Relaxed crystal structures

TbGa3 (P63/mmc), relaxed in r2SCAN:
{"group": "P6_3/mmc", "cell": {"a": 6.324, "c": 4.425}, "sites": [["Tb", "2c", "1/3", "2/3", 0.25], ["Ga", "6h", 0.8549, 0.7098, 0.25]]}

LuGa3 (P63/mmc), relaxed in r2SCAN:
{"group": "P6_3/mmc", "cell": {"a": 6.176, "c": 4.425}, "sites": [["Lu", "2c", "1/3", "2/3", 0.25], ["Ga", "6h", 0.8507, 0.7014, 0.25]]}

LuGa3 (Pm-3m), relaxed in PBEsol:
{"group": "Pm-3m", "cell": {"a": 4.134}, "sites": [["Lu", "1a", 0, 0, 0], ["Ga", "3c", 0, 0.5, 0.5]]}

Hf2CuGa5 (P4/mmm), relaxed in r2SCAN:
{"group": "P4/mmm", "cell": {"a": 4.017, "c": 7.955}, "sites": [["Hf", "1a", 0, 0, 0], ["Hf", "1b", 0, 0, 0.5], ["Cu", "1c", 0.5, 0.5, 0], ["Ga", "1d", 0.5, 0.5, 0.5], ["Ga", "4i", 0, 0.5, 0.2388]]}

LiNbGa2 (P4/mmm), relaxed in PBEsol:
{"group": "P4/mmm", "cell": {"a": 3.973, "c": 3.737}, "sites": [["Nb", "1a", 0, 0, 0], ["Li", "1c", 0.5, 0.5, 0], ["Ga", "2e", 0, 0.5, 0.5]]}

HfZnGa2 (I4/mmm), relaxed in PBEsol:
{"group": "I4/mmm", "cell": {"a": 3.961, "c": 16.53}, "sites": [["Hf", "4e", 0, 0, 0.1166], ["Zn", "4e", 0, 0, 0.3744], ["Ga", "4c", 0, 0.5, 0], ["Ga", "4d", 0, 0.5, 0.25]]}

LuGa2Al (Cmcm), relaxed in r2SCAN:
{"group": "Cmcm", "cell": {"a": 6.168, "b": 10.636, "c": 4.467}, "sites": [["Lu", "4c", 0, 0.3344, 0.25], ["Al", "4c", 0, 0.8586, 0.25], ["Ga", "8g", 0.2246, 0.0791, 0.25]]}

MgHfGa2 (P4/mmm), relaxed in PBEsol:
{"group": "P4/mmm", "cell": {"a": 4.183, "c": 3.942}, "sites": [["Hf", "1a", 0, 0, 0], ["Mg", "1c", 0.5, 0.5, 0], ["Ga", "2e", 0, 0.5, 0.5]]}
